Relaxed point defects in YScO3 (Ibca)

Each is one defect in a periodic cell, named by the atoms that it adds and removes. Nearby atoms may have rearranged, and its site needn't be the most stable one. Unless it was free, the lattice is the bulk crystal's, which may come from another functional.

O in place of one Y atom (O49Sc16Y15, charge -1), loosely relaxed in r2SCAN:
80
Lattice="-10.1873 0 0 0 -10.2126 0 0 0 10.2933" pbc="T T T"
Y -2.549 -5.475 -0.001
Y -7.639 -4.755 0.001
Y -5.078 -2.546 0.323
Y -10.07 -7.751 0.374
O -6.936 -1.314 1.002
O -1.597 -8.98 1.204
O -8.559 -6.338 1.208
O -3.491 -3.846 1.186
O -3.989 -6.646 1.267
O -9.109 -3.589 1.308
O -1.152 -1.556 1.31
O -6.145 -8.631 1.387
O -3.978 -1.081 1.62
O -1.174 -6.24 1.653
O -6.291 -3.943 1.654
O -9.108 -8.969 1.967
Sc -7.635 -7.718 2.532
Sc -2.546 -7.652 2.541
Sc -0.38 -10.169 2.6
Sc -5.468 -10.099 2.568
Sc -9.829 -5.148 2.572
Sc -4.729 -5.115 2.551
Sc -7.733 -2.576 2.607
Sc -2.548 -2.556 2.575
O -3.912 -9.106 3.484
O -6.26 -6.166 3.5
O -1.195 -3.992 3.499
O -9.024 -1.129 3.535
O -3.974 -3.569 3.836
O -6.243 -1.543 3.754
O -1.167 -8.644 3.873
O -9.091 -6.591 3.872
O -3.472 -6.342 3.908
O -6.668 -8.952 3.991
O -8.598 -3.835 3.953
O -1.625 -1.257 3.958
Y -5.083 -7.623 4.79
Y -0.016 -2.545 4.822
Y -2.548 -9.864 5.146
Y -7.638 -5.432 5.141
Y -2.552 -4.78 5.145
Y -7.64 -0.322 5.145
Y -0.01 -7.622 5.502
Y -5.082 -2.54 5.468
O -8.611 -8.948 6.294
O -6.686 -3.833 6.335
O -3.472 -1.255 6.337
O -3.923 -8.64 6.415
O -6.188 -6.58 6.412
O -1.622 -6.339 6.379
O -1.124 -3.57 6.455
O -9.043 -1.538 6.537
O -1.182 -9.104 6.807
O -9.021 -6.157 6.784
O -3.903 -3.984 6.795
O -6.263 -1.127 6.763
Sc -4.714 -10.165 7.687
Sc -9.811 -10.09 7.726
Sc -7.646 -7.702 7.748
Sc -2.55 -7.649 7.746
Sc -5.455 -5.141 7.718
Sc -0.368 -5.112 7.739
Sc -7.558 -2.573 7.683
Sc -2.549 -2.553 7.72
O -6.161 -8.937 8.289
O -3.921 -6.237 8.638
O -8.995 -3.936 8.641
O -1.105 -1.082 8.672
O -9.128 -8.622 8.898
O -1.107 -6.644 9.021
O -6.18 -3.581 8.984
O -3.939 -1.553 8.982
O -3.497 -8.978 9.087
O -6.725 -6.329 9.08
O -1.606 -3.845 9.108
O -8.328 -1.306 9.323
Y -5.215 -7.746 9.909
Y -0.022 -2.55 9.975
O -7.427 -0.509 10.161
Y -2.546 -0.325 10.292

O in place of one Y atom (O49Sc16Y15, charge -3), loosely relaxed in r2SCAN:
80
Lattice="-10.1873 0 0 0 -10.2126 0 0 0 10.2933" pbc="T T T"
Y -2.6 -0.364 0.001
Y -10.107 -7.783 0.358
Y -5.168 -2.548 0.364
O -6.606 -8.072 1.011
O -5.474 -9.028 1.142
O -1.643 -9.01 1.186
O -3.983 -6.642 1.242
O -8.656 -6.341 1.216
O -3.513 -3.885 1.19
O -9.107 -3.591 1.277
O -1.149 -1.575 1.283
O -6.672 -1.34 1.324
O -1.207 -6.276 1.646
O -6.305 -4.082 1.626
O -3.883 -1.196 1.696
O -9.18 -8.974 1.978
Sc -2.601 -7.715 2.529
Sc -4.755 -5.166 2.53
Sc -9.852 -5.13 2.548
Sc -7.685 -2.547 2.527
Sc -7.795 -7.675 2.634
Sc -2.56 -2.606 2.551
Sc -5.478 -0.202 2.6
Sc -0.411 -0.006 2.579
O -3.893 -9.19 3.53
O -6.306 -6.208 3.528
O -1.224 -4.045 3.481
O -9.035 -1.147 3.488
O -6.691 -9.031 3.83
O -4.008 -3.605 3.849
O -1.18 -8.676 3.868
O -9.141 -6.605 3.878
O -3.513 -6.393 3.909
O -8.631 -3.887 3.919
O -6.27 -1.648 3.924
O -1.631 -1.294 3.94
Y -5.123 -7.71 4.738
Y -0.016 -2.588 4.77
Y -2.577 -4.809 5.133
Y -7.663 -0.352 5.122
Y -2.545 -9.907 5.154
Y -7.665 -5.429 5.151
Y -0.027 -7.669 5.512
Y -5.109 -2.585 5.54
O -8.589 -8.966 6.274
O -3.492 -1.277 6.35
O -3.938 -8.662 6.393
O -6.186 -6.606 6.372
O -1.622 -6.361 6.351
O -6.715 -3.869 6.363
O -1.145 -3.585 6.431
O -9.069 -1.565 6.384
O -1.185 -9.119 6.798
O -9.045 -6.189 6.767
O -3.905 -4.018 6.802
O -6.289 -1.125 6.78
Sc -4.727 -10.198 7.681
Sc -7.669 -7.725 7.733
Sc -2.52 -7.694 7.701
Sc -5.509 -5.119 7.687
Sc -0.385 -5.119 7.73
Sc -2.554 -2.557 7.737
Sc -9.739 -10.21 7.79
Sc -7.659 -2.493 7.757
O -6.161 -8.945 8.25
O -3.893 -6.209 8.588
O -9.024 -4.025 8.635
O -1.219 -1.099 8.634
O -9.158 -8.591 8.868
O -3.443 -9.006 9.014
O -1.115 -6.652 9.004
O -6.74 -6.303 8.981
O -6.241 -3.574 8.997
O -3.999 -1.574 8.997
O -8.634 -1.271 9.002
O -1.61 -3.853 9.087
Y -5.134 -7.685 9.751
Y -10.152 -2.508 9.915
Y -2.539 -5.468 10.289
Y -7.668 -4.82 10.28

O in place of one Y atom (O49Sc16Y15, charge -5), relaxed in r2SCAN:
80
Lattice="-10.1873 0 0 0 -10.2126 0 0 0 10.2933" pbc="T T T"
Y -2.436 -5.446 0.045
Y -2.34 -0.336 0.003
Y -8.076 -9.759 0.213
Y -5.122 -2.464 0.344
O -10.082 -0.419 0.588
O -1.649 -2.228 0.948
O -3.684 -3.936 1.178
O -6.771 -1.161 1.184
O -6.273 -8.606 1.275
O -3.988 -6.648 1.285
O -9.08 -3.5 1.267
O -1.897 -9.066 1.436
O -8.426 -6.164 1.359
O -6.332 -3.925 1.644
O -3.99 -1.048 1.655
O -1.254 -6.089 1.786
O -8.895 -8.901 2.136
Sc -5.491 -10.13 2.539
Sc -0.306 -9.986 2.455
Sc -9.804 -5.143 2.517
Sc -4.753 -5.091 2.541
Sc -2.642 -2.569 2.528
Sc -7.679 -2.5 2.526
Sc -2.477 -7.583 2.563
Sc -7.626 -7.511 2.607
O -3.938 -9.093 3.55
O -1.225 -3.945 3.521
O -8.986 -1.095 3.471
O -6.262 -6.112 3.583
O -6.194 -1.5 3.825
O -1.599 -1.173 3.784
O -1.138 -8.534 3.928
O -9.081 -6.531 3.933
O -3.522 -6.307 3.945
O -8.577 -3.798 3.938
O -4.049 -3.589 3.859
O -6.628 -8.901 3.981
Y -0.026 -2.49 4.699
Y -5.064 -7.615 4.815
Y -2.519 -9.846 5.097
Y -2.546 -4.753 5.124
Y -7.635 -0.288 5.075
Y -7.641 -5.363 5.182
Y -10.163 -7.607 5.532
Y -5.084 -2.515 5.498
O -8.542 -8.924 6.285
O -1.607 -6.321 6.322
O -6.659 -3.808 6.346
O -3.451 -1.241 6.299
O -3.939 -8.657 6.437
O -1.108 -3.53 6.386
O -9.042 -1.515 6.363
O -6.171 -6.57 6.453
O -6.246 -1.052 6.741
O -1.154 -9.073 6.789
O -8.974 -6.165 6.821
O -3.902 -3.986 6.787
Sc -9.739 -10.156 7.707
Sc -4.682 -10.163 7.725
Sc -5.436 -5.093 7.745
Sc -0.391 -5.091 7.736
Sc -7.633 -2.49 7.687
Sc -2.499 -2.538 7.713
Sc -7.629 -7.677 7.768
Sc -2.463 -7.626 7.782
O -1.151 -1.133 8.436
O -6.215 -9.053 8.557
O -3.903 -6.207 8.646
O -8.981 -3.932 8.591
O -9.002 -8.635 8.861
O -1.151 -6.577 8.91
O -8.433 -1.172 8.948
O -1.592 -3.878 9.007
O -6.195 -3.534 8.982
O -3.938 -1.51 8.976
O -3.437 -8.976 9.082
O -6.666 -6.325 9.101
Y -5.081 -7.692 9.927
Y -10.141 -2.431 9.917
Y -7.671 -4.75 10.275

O in place of one Y atom (O49Sc16Y15, charge -2, atomic moments summing to 0.9 μB), loosely relaxed in r2SCAN:
80
Lattice="-10.1873 0 0 0 -10.2126 0 0 0 10.2933" pbc="T T T"
Y -10.102 -7.768 0.347
Y -5.158 -2.54 0.358
O -6.627 -8.196 0.997
O -5.645 -9.119 1.072
O -1.626 -9.007 1.184
O -4.034 -6.702 1.227
O -8.623 -6.348 1.236
O -3.53 -3.906 1.195
O -9.102 -3.584 1.277
O -1.144 -1.575 1.287
O -6.645 -1.287 1.344
O -1.212 -6.261 1.643
O -6.316 -4.045 1.632
O -3.883 -1.194 1.695
O -9.154 -8.985 1.952
Sc -2.574 -7.704 2.527
Sc -4.765 -5.151 2.532
Sc -9.855 -5.112 2.546
Sc -2.555 -2.611 2.549
Sc -7.698 -2.548 2.534
Sc -0.411 -0.014 2.585
Sc -7.862 -7.665 2.701
Sc -5.453 -0.264 2.691
O -3.915 -9.174 3.483
O -6.33 -6.235 3.485
O -1.222 -4.041 3.485
O -9.035 -1.143 3.488
O -6.686 -9.045 3.814
O -4.013 -3.608 3.849
O -1.175 -8.666 3.867
O -9.16 -6.593 3.896
O -3.521 -6.386 3.891
O -8.627 -3.876 3.917
O -6.266 -1.661 3.938
O -1.632 -1.296 3.934
Y -5.128 -7.696 4.732
Y -0.017 -2.576 4.781
Y -2.536 -9.907 5.145
Y -2.582 -4.81 5.137
Y -7.674 -0.358 5.137
Y -7.659 -5.413 5.156
Y -0.025 -7.671 5.533
Y -5.097 -2.594 5.556
O -8.575 -8.957 6.273
O -1.622 -6.362 6.35
O -3.486 -1.272 6.347
O -3.935 -8.662 6.377
O -6.185 -6.598 6.367
O -6.711 -3.862 6.366
O -1.143 -3.587 6.431
O -9.07 -1.559 6.402
O -1.184 -9.123 6.797
O -9.034 -6.179 6.769
O -3.903 -4.016 6.809
O -6.279 -1.12 6.782
Sc -4.721 -10.202 7.677
Sc -7.67 -7.714 7.726
Sc -2.502 -7.697 7.695
Sc -5.511 -5.097 7.68
Sc -0.382 -5.111 7.732
Sc -2.543 -2.557 7.735
Sc -9.727 -10.208 7.796
Sc -7.652 -2.49 7.758
O -6.164 -8.948 8.275
O -3.889 -6.207 8.565
O -9.02 -4.015 8.637
O -1.206 -1.096 8.635
O -9.135 -8.583 8.877
O -3.445 -8.999 9.021
O -1.116 -6.651 9.003
O -6.721 -6.303 8.995
O -6.235 -3.568 9.003
O -3.991 -1.564 8.996
O -8.62 -1.267 9.017
O -1.614 -3.857 9.092
Y -5.1 -7.655 9.684
Y -10.155 -2.508 9.913
Y -2.548 -5.471 10.281
Y -7.666 -4.812 10.276
Y -2.579 -0.364 10.29

O in place of one Y atom (O49Sc16Y15, charge -4, atomic moments summing to 0.9 μB), loosely relaxed in r2SCAN:
80
Lattice="-10.1873 0 0 0 -10.2126 0 0 0 10.2933" pbc="T T T"
Y -2.427 -5.465 0.036
Y -8.015 -9.778 0.185
Y -5.106 -2.463 0.345
O -0.026 -0.572 0.682
O -1.561 -2.175 0.967
O -3.58 -3.87 1.186
O -9.067 -3.493 1.247
O -6.758 -1.171 1.182
O -6.276 -8.627 1.265
O -4 -6.615 1.279
O -1.889 -9.045 1.439
O -8.422 -6.157 1.362
O -6.294 -3.925 1.64
O -3.955 -1.048 1.653
O -1.256 -6.08 1.797
O -8.92 -8.918 2.018
Sc -5.481 -10.132 2.545
Sc -0.33 -9.941 2.527
Sc -9.796 -5.138 2.511
Sc -4.745 -5.087 2.543
Sc -7.676 -2.5 2.525
Sc -2.484 -7.561 2.567
Sc -7.65 -7.524 2.591
Sc -2.663 -2.558 2.605
O -3.945 -9.089 3.548
O -1.237 -3.918 3.52
O -8.983 -1.076 3.48
O -6.262 -6.111 3.559
O -6.186 -1.501 3.825
O -1.6 -1.156 3.781
O -1.141 -8.528 3.93
O -9.081 -6.554 3.921
O -3.534 -6.293 3.947
O -8.582 -3.801 3.927
O -4.036 -3.562 3.858
O -6.65 -8.903 3.957
Y -0.019 -2.49 4.707
Y -5.08 -7.615 4.804
Y -2.542 -9.833 5.113
Y -2.541 -4.75 5.13
Y -7.622 -0.289 5.085
Y -7.643 -5.371 5.173
Y -10.163 -7.607 5.542
Y -5.086 -2.51 5.51
O -8.547 -8.931 6.292
O -1.606 -6.319 6.314
O -6.663 -3.811 6.341
O -3.453 -1.237 6.306
O -3.958 -8.652 6.441
O -6.187 -6.583 6.45
O -1.105 -3.53 6.397
O -9.031 -1.521 6.372
O -1.166 -9.076 6.786
O -8.978 -6.172 6.814
O -3.904 -3.987 6.782
O -6.246 -1.056 6.758
Sc -9.748 -10.16 7.691
Sc -4.692 -10.159 7.732
Sc -5.441 -5.101 7.736
Sc -0.387 -5.11 7.73
Sc -7.61 -2.493 7.687
Sc -2.509 -2.534 7.708
Sc -7.649 -7.684 7.782
Sc -2.471 -7.615 7.772
O -1.155 -1.13 8.447
O -6.238 -9.069 8.585
O -3.907 -6.203 8.643
O -8.951 -3.963 8.561
O -9.025 -8.673 8.883
O -1.152 -6.581 8.904
O -1.588 -3.868 9.027
O -6.178 -3.533 8.981
O -3.925 -1.501 8.987
O -8.461 -1.19 8.973
O -3.451 -8.96 9.079
O -6.672 -6.33 9.094
Y -10.113 -2.5 9.823
Y -5.094 -7.681 9.926
Y -7.651 -4.752 10.275
Y -2.362 -0.282 10.273

O in place of one Sc atom (O49Sc15Y16, charge +1, atomic moments summing to 1.7 μB), loosely relaxed in r2SCAN:
80
Lattice="-10.1873 0 0 0 -10.2126 0 0 0 10.2933" pbc="T T T"
Y -7.632 -9.861 0.087
Y -10.175 -7.654 0.335
Y -5.17 -2.542 0.371
O -6.851 -1.38 1.118
O -1.628 -8.932 1.19
O -6.377 -8.385 1.236
O -8.636 -6.331 1.212
O -3.49 -3.75 1.198
O -3.952 -6.609 1.286
O -9.125 -3.602 1.272
O -1.196 -1.537 1.279
O -1.202 -6.18 1.637
O -6.288 -4.052 1.627
O -9.064 -9.099 1.685
O -3.904 -0.883 1.835
Sc -2.447 -7.538 2.507
Sc -7.712 -2.575 2.544
O -4.693 -10.202 2.562
Sc -7.712 -7.637 2.603
Sc -9.802 -5.107 2.573
Sc -4.766 -5.106 2.572
Sc -2.449 -2.672 2.643
Sc -0.426 0 2.573
O -3.901 -9.324 3.306
O -6.287 -6.157 3.523
O -1.202 -4.03 3.504
O -9.064 -1.113 3.466
O -1.196 -8.675 3.87
O -9.125 -6.61 3.873
O -3.492 -6.459 3.947
O -8.636 -3.878 3.931
O -3.952 -3.604 3.861
O -6.373 -1.819 3.902
O -6.854 -8.824 4.032
O -1.628 -1.28 3.958
Y -5.172 -7.673 4.776
Y -10.178 -2.564 4.813
Y -7.624 -0.345 5.059
Y -7.654 -5.419 5.16
Y -2.555 -4.835 5.169
Y -2.467 -9.939 5.263
Y -10.159 -7.67 5.518
Y -5.075 -2.578 5.526
O -8.569 -8.996 6.37
O -3.971 -8.708 6.362
O -6.19 -6.654 6.428
O -1.574 -6.371 6.36
O -6.684 -3.864 6.377
O -1.134 -3.586 6.44
O -9.042 -1.541 6.422
O -3.479 -1.274 6.405
O -1.164 -9.112 6.833
O -8.984 -6.235 6.828
O -3.896 -4.016 6.815
O -6.258 -1.093 6.772
Sc -7.624 -7.688 7.723
Sc -2.535 -7.627 7.714
Sc -5.484 -5.105 7.719
Sc -0.349 -5.105 7.719
Sc -2.537 -2.585 7.728
Sc -7.625 -2.525 7.713
Sc -9.738 0 7.721
Sc -4.736 0 7.718
O -3.895 -6.195 8.618
O -8.984 -3.979 8.615
O -1.164 -1.102 8.604
O -6.258 -9.12 8.669
O -3.48 -8.939 9.035
O -9.042 -8.67 9.017
O -1.132 -6.626 9.002
O -6.19 -3.555 9.011
O -6.685 -6.348 9.058
O -1.573 -3.843 9.08
O -3.971 -1.503 9.078
O -8.564 -1.218 9.071
Y -5.075 -7.629 9.91
Y -10.161 -2.536 9.921
Y -2.461 -0.274 10.175
Y -2.563 -5.377 10.269
Y -7.646 -4.793 10.281

O in place of one Sc atom (O49Sc15Y16, charge -1), loosely relaxed in r2SCAN:
80
Lattice="-10.1873 0 0 0 -10.2126 0 0 0 10.2933" pbc="T T T"
Y -7.603 -9.864 0.094
Y -10.166 -7.645 0.338
Y -5.175 -2.506 0.405
O -6.431 -8.338 1.148
O -6.9 -1.433 1.056
O -1.609 -8.937 1.177
O -8.657 -6.312 1.209
O -3.474 -3.759 1.191
O -3.951 -6.6 1.274
O -9.141 -3.609 1.263
O -1.155 -1.534 1.273
O -1.22 -6.192 1.631
O -6.265 -4.066 1.624
O -9.059 -9.106 1.672
O -3.819 -0.942 1.858
Sc -2.474 -7.575 2.498
Sc -0.401 -10.211 2.566
Sc -7.656 -7.666 2.564
Sc -9.813 -5.109 2.569
Sc -4.74 -5.104 2.565
Sc -2.477 -2.629 2.623
Sc -7.681 -2.549 2.568
O -4.483 -0.28 2.99
O -3.834 -9.202 3.333
O -6.26 -6.143 3.513
O -1.222 -4.024 3.502
O -9.069 -1.102 3.46
O -1.142 -8.674 3.852
O -9.126 -6.607 3.867
O -3.471 -6.453 3.939
O -8.673 -3.903 3.921
O -3.954 -3.603 3.854
O -6.485 -1.918 4.011
O -1.612 -1.266 3.951
O -6.897 -8.777 4.09
Y -5.173 -7.699 4.741
Y -10.178 -2.565 4.794
Y -7.611 -0.347 5.041
Y -7.648 -5.419 5.135
Y -2.515 -9.913 5.187
Y -2.563 -4.823 5.163
Y -10.154 -7.676 5.509
Y -5.104 -2.559 5.501
O -8.597 -9.004 6.39
O -3.982 -8.691 6.379
O -6.188 -6.651 6.413
O -1.575 -6.364 6.355
O -6.696 -3.879 6.397
O -1.136 -3.576 6.436
O -9.052 -1.549 6.411
O -3.473 -1.254 6.393
O -1.194 -9.108 6.806
O -8.987 -6.225 6.816
O -3.897 -4.004 6.812
O -6.255 -1.087 6.798
Sc -9.752 -10.208 7.711
Sc -4.725 -10.206 7.716
Sc -7.623 -7.688 7.71
Sc -2.548 -7.642 7.701
Sc -5.492 -5.097 7.715
Sc -0.354 -5.101 7.712
Sc -2.552 -2.566 7.724
Sc -7.622 -2.514 7.711
O -6.255 -9.11 8.63
O -3.895 -6.189 8.609
O -8.987 -3.977 8.611
O -1.188 -1.09 8.614
O -3.473 -8.941 9.05
O -9.044 -8.658 9.013
O -1.125 -6.622 8.992
O -6.703 -6.321 9.032
O -6.184 -3.542 9.02
O -8.595 -1.199 9.032
O -1.574 -3.839 9.072
O -3.981 -1.502 9.076
Y -5.109 -7.628 9.919
Y -10.154 -2.524 9.915
Y -2.491 -0.283 10.221
Y -2.565 -5.383 10.26
Y -7.647 -4.78 10.292

O in place of one Sc atom (O49Sc15Y16, charge -3), loosely relaxed in r2SCAN:
80
Lattice="-10.1873 0 0 0 -10.2126 0 0 0 10.2933" pbc="T T T"
Y -2.524 -5.405 0.029
Y -7.653 -4.777 0.038
Y -2.573 -0.316 0.052
Y -10.173 -7.696 0.382
Y -5.095 -2.549 0.386
O -9.568 -10.162 0.829
O -5.816 -8.973 1.106
O -8.82 -6.206 1.075
O -3.484 -3.843 1.214
O -6.711 -1.299 1.201
O -1.686 -8.948 1.265
O -3.988 -6.605 1.307
O -9.031 -3.457 1.296
O -1.247 -1.647 1.297
O -6.263 -4.011 1.648
O -8.915 -9.102 1.69
O -1.25 -6.217 1.671
O -3.902 -1.143 1.707
Sc -9.835 -5.116 2.534
Sc -5.42 -10.175 2.622
Sc -2.535 -7.636 2.597
Sc -4.7 -5.074 2.622
Sc -2.563 -2.561 2.586
Sc -7.628 -2.537 2.578
Sc -0.435 -0.062 2.601
O -3.815 -9.082 3.51
O -1.192 -3.954 3.49
O -9.018 -1.064 3.502
O -6.085 -5.896 3.761
O -1.064 -8.686 3.889
O -3.933 -3.545 3.897
O -6.221 -1.617 3.875
O -6.468 -9.071 4.043
O -9.371 -6.326 4.028
O -3.387 -6.34 3.962
O -8.545 -3.766 3.958
O -1.609 -1.232 3.957
Y -5.107 -7.604 4.755
Y -10.163 -2.539 4.779
Y -7.668 -5.414 5.114
Y -7.602 -0.29 5.109
Y -2.523 -9.841 5.167
Y -2.493 -4.761 5.155
Y -10.165 -7.616 5.531
Y -5.086 -2.567 5.527
O -8.558 -8.936 6.349
O -3.941 -8.621 6.438
O -1.576 -6.313 6.414
O -6.687 -3.863 6.374
O -9.064 -1.508 6.428
O -3.455 -1.234 6.364
O -6.2 -6.631 6.477
O -1.08 -3.541 6.469
O -1.164 -9.078 6.844
O -3.869 -3.982 6.834
O -6.245 -1.097 6.798
O -8.981 -6.195 6.905
Sc -9.738 -10.163 7.727
Sc -4.683 -10.176 7.694
Sc -7.605 -7.618 7.725
Sc -2.518 -7.632 7.73
Sc -5.466 -5.098 7.729
Sc -7.614 -2.54 7.705
Sc -2.506 -2.526 7.748
Sc -0.342 -5.082 7.78
O -6.223 -9.063 8.545
O -3.859 -6.174 8.633
O -8.982 -3.93 8.651
O -1.157 -1.053 8.654
O -8.978 -8.597 8.983
O -1.103 -6.637 9.036
O -6.189 -3.546 8.996
O -3.966 -1.518 9.01
O -8.471 -1.196 8.989
O -3.439 -8.95 9.06
O -6.653 -6.325 9.115
O -1.552 -3.808 9.128
Y -5.046 -7.644 9.928
Y -10.104 -2.423 9.967
Y -7.503 -9.864 10.281

O in place of one Sc atom (O49Sc15Y16, charge -5), loosely relaxed in r2SCAN:
80
Lattice="-10.1873 0 0 0 -10.2126 0 0 0 10.2933" pbc="T T T"
Y -2.558 -5.448 0.011
Y -7.452 -9.902 0.059
Y -7.602 -4.773 0.089
Y -2.659 -0.377 0.086
Y -0.001 -7.706 0.394
Y -5.199 -2.303 0.476
O -6.54 -8.184 1.108
O -7.203 -1.54 1.097
O -1.618 -9 1.245
O -8.692 -6.326 1.233
O -3.503 -3.933 1.244
O -3.966 -6.708 1.28
O -9.171 -3.666 1.322
O -1.059 -1.542 1.309
O -9.035 -9.141 1.709
O -1.226 -6.236 1.665
O -6.272 -4.015 1.717
O -3.742 -1.278 1.749
Sc -7.682 -7.666 2.597
Sc -2.595 -7.715 2.612
Sc -9.874 -5.138 2.59
Sc -4.701 -5.105 2.568
Sc -2.568 -2.585 2.578
Sc -0.378 -0.015 2.597
Sc -7.684 -2.588 2.665
O -6.271 -6.162 3.514
O -3.773 -9.001 3.599
O -1.206 -4.047 3.553
O -9.048 -1.093 3.557
O -1.059 -8.699 3.893
O -9.126 -6.602 3.896
O -3.493 -6.317 3.933
O -3.974 -3.579 3.903
O -8.684 -3.907 3.985
O -1.614 -1.278 3.986
O -6.913 -8.766 4.138
O -6.438 -1.861 4.062
Y -5.111 -7.717 4.756
Y -0.012 -2.556 4.815
Y -7.616 -5.418 5.137
Y -7.594 -0.332 5.122
Y -2.571 -9.885 5.173
Y -2.55 -4.797 5.174
Y -10.16 -7.677 5.532
Y -5.073 -2.552 5.568
O -8.623 -8.983 6.414
O -6.169 -6.563 6.429
O -1.561 -6.353 6.361
O -6.692 -3.866 6.417
O -9.053 -1.541 6.442
O -3.461 -1.255 6.429
O -3.946 -8.629 6.456
O -1.063 -3.613 6.463
O -1.176 -9.108 6.814
O -8.99 -6.167 6.788
O -3.879 -4.039 6.826
O -6.254 -1.128 6.894
Sc -2.548 -7.684 7.689
Sc -7.627 -7.603 7.726
Sc -9.762 -10.192 7.755
Sc -5.469 -5.101 7.773
Sc -0.338 -5.107 7.762
Sc -2.471 -2.554 7.764
Sc -7.604 -2.544 7.766
Sc -4.766 -0.07 7.965
O -6.252 -8.875 8.27
O -3.895 -6.235 8.65
O -8.95 -3.993 8.67
O -1.144 -1.099 8.667
O -3.284 -8.956 9.049
O -1.069 -6.639 9.015
O -3.776 -1.853 9.048
O -8.567 -1.183 9.023
O -9.013 -8.662 9.054
O -6.679 -6.292 9.089
O -1.499 -3.883 9.131
O -6.202 -3.529 9.056
Y -5.069 -7.8 9.912
Y -10.107 -2.504 9.968
O -5.29 -0.127 10.013

O in place of one Sc atom (O49Sc15Y16, charge +2, atomic moments summing to 0.8 μB), loosely relaxed in r2SCAN:
80
Lattice="-10.1873 0 0 0 -10.2126 0 0 0 10.2933" pbc="T T T"
Y -7.641 -9.832 0.08
Y -0.004 -7.65 0.323
Y -5.155 -2.568 0.356
O -6.864 -1.39 1.134
O -1.635 -8.934 1.189
O -8.654 -6.324 1.193
O -3.493 -3.748 1.2
O -6.364 -8.406 1.259
O -3.947 -6.601 1.291
O -9.119 -3.596 1.28
O -1.202 -1.536 1.281
O -1.202 -6.174 1.631
O -6.291 -4.057 1.63
O -9.07 -9.089 1.673
O -3.925 -0.87 1.835
Sc -2.432 -7.526 2.501
O -4.685 -10.204 2.562
Sc -7.72 -7.595 2.558
Sc -9.808 -5.104 2.572
Sc -4.758 -5.108 2.572
Sc -2.432 -2.683 2.647
Sc -7.723 -2.613 2.584
Sc -0.426 -0.001 2.573
O -3.924 -9.342 3.308
O -6.292 -6.153 3.521
O -1.204 -4.038 3.512
O -9.069 -1.124 3.476
O -1.202 -8.677 3.867
O -9.12 -6.612 3.863
O -3.493 -6.462 3.948
O -3.947 -3.612 3.856
O -6.358 -1.8 3.882
O -6.869 -8.819 4.016
O -8.652 -3.884 3.951
O -1.635 -1.278 3.959
Y -5.153 -7.647 4.79
Y -0.005 -2.566 4.823
Y -7.637 -0.381 5.068
Y -7.661 -5.415 5.167
Y -2.563 -4.839 5.179
Y -2.451 -9.937 5.282
Y -10.163 -7.662 5.505
Y -5.072 -2.581 5.514
O -8.531 -8.976 6.331
O -3.968 -8.709 6.353
O -6.19 -6.651 6.423
O -1.574 -6.374 6.357
O -6.683 -3.864 6.376
O -1.141 -3.589 6.446
O -9.046 -1.541 6.441
O -3.48 -1.271 6.412
O -1.137 -9.114 6.838
O -8.984 -6.236 6.828
O -3.901 -4.019 6.818
O -6.262 -1.096 6.766
Sc -7.612 -7.668 7.724
Sc -2.541 -7.62 7.715
Sc -5.482 -5.105 7.719
Sc -0.351 -5.105 7.72
Sc -2.542 -2.594 7.726
Sc -7.614 -2.543 7.713
Sc -9.736 -0.001 7.721
Sc -4.735 0.001 7.719
O -3.902 -6.193 8.618
O -8.984 -3.975 8.613
O -1.138 -1.098 8.599
O -6.26 -9.114 8.674
O -3.481 -8.941 9.03
O -9.044 -8.67 8.996
O -1.14 -6.623 8.995
O -6.191 -3.559 9.014
O -6.684 -6.346 9.061
O -1.574 -3.839 9.084
O -3.968 -1.502 9.087
O -8.53 -1.235 9.106
Y -5.073 -7.626 9.927
Y -10.164 -2.544 9.933
Y -2.445 -0.275 10.156
Y -2.569 -5.374 10.261
Y -7.656 -4.794 10.274

O in place of one Sc atom (O49Sc15Y16, charge -2, atomic moments summing to 0.9 μB), loosely relaxed in r2SCAN:
80
Lattice="-10.1873 0 0 0 -10.2126 0 0 0 10.2933" pbc="T T T"
Y -7.638 -4.775 0
Y -7.6 -9.878 0.092
Y -10.173 -7.652 0.343
Y -5.123 -2.496 0.429
O -6.926 -1.462 1.023
O -6.446 -8.336 1.149
O -1.622 -8.937 1.196
O -8.66 -6.314 1.204
O -3.487 -3.892 1.202
O -3.946 -6.652 1.269
O -9.134 -3.617 1.251
O -1.045 -1.511 1.261
O -1.218 -6.203 1.632
O -6.264 -4.069 1.626
O -3.742 -1.199 1.574
O -9.047 -9.096 1.671
Sc -2.467 -7.558 2.509
Sc -2.552 -2.546 2.539
Sc -0.386 -10.21 2.563
Sc -7.658 -7.649 2.567
Sc -9.829 -5.088 2.565
Sc -4.718 -5.101 2.557
Sc -7.672 -2.556 2.554
O -3.882 -9.031 3.462
O -6.277 -6.122 3.522
O -1.217 -4.016 3.487
O -9.046 -1.087 3.456
O -4.416 -0.119 3.538
O -3.959 -3.584 3.842
O -1.136 -8.665 3.852
O -9.146 -6.592 3.869
O -3.484 -6.407 3.932
O -8.676 -3.894 3.914
O -1.598 -1.245 3.924
O -6.491 -1.926 4.007
O -6.917 -8.728 4.126
Y -5.193 -7.63 4.787
Y -0.002 -2.55 4.762
Y -7.599 -0.342 5.034
Y -7.668 -5.402 5.134
Y -2.551 -4.794 5.134
Y -2.549 -9.908 5.15
Y -10.162 -7.684 5.51
Y -5.091 -2.548 5.484
O -1.587 -6.362 6.342
O -8.602 -9.008 6.398
O -3.996 -8.682 6.395
O -6.22 -6.63 6.438
O -6.692 -3.87 6.38
O -1.116 -3.58 6.425
O -9.045 -1.544 6.394
O -3.453 -1.258 6.384
O -1.204 -9.118 6.799
O -8.997 -6.23 6.815
O -3.898 -4.01 6.796
O -6.25 -1.082 6.786
Sc -7.639 -7.689 7.724
Sc -2.552 -7.666 7.692
Sc -5.493 -5.083 7.717
Sc -0.363 -5.105 7.707
Sc -2.55 -2.555 7.724
Sc -7.609 -2.516 7.704
Sc -9.767 -0.009 7.702
Sc -4.712 -0.008 7.717
O -6.264 -9.121 8.626
O -3.903 -6.205 8.605
O -8.979 -3.986 8.595
O -1.188 -1.119 8.602
O -9.05 -8.671 9.021
O -1.118 -6.647 8.979
O -6.703 -6.332 9.046
O -6.188 -3.553 9
O -3.985 -1.543 9.001
O -8.593 -1.2 9.013
O -3.474 -8.961 9.051
O -1.575 -3.859 9.072
Y -5.109 -7.656 9.917
Y -10.145 -2.532 9.897
Y -2.56 -5.421 10.25
Y -2.528 -0.33 10.272
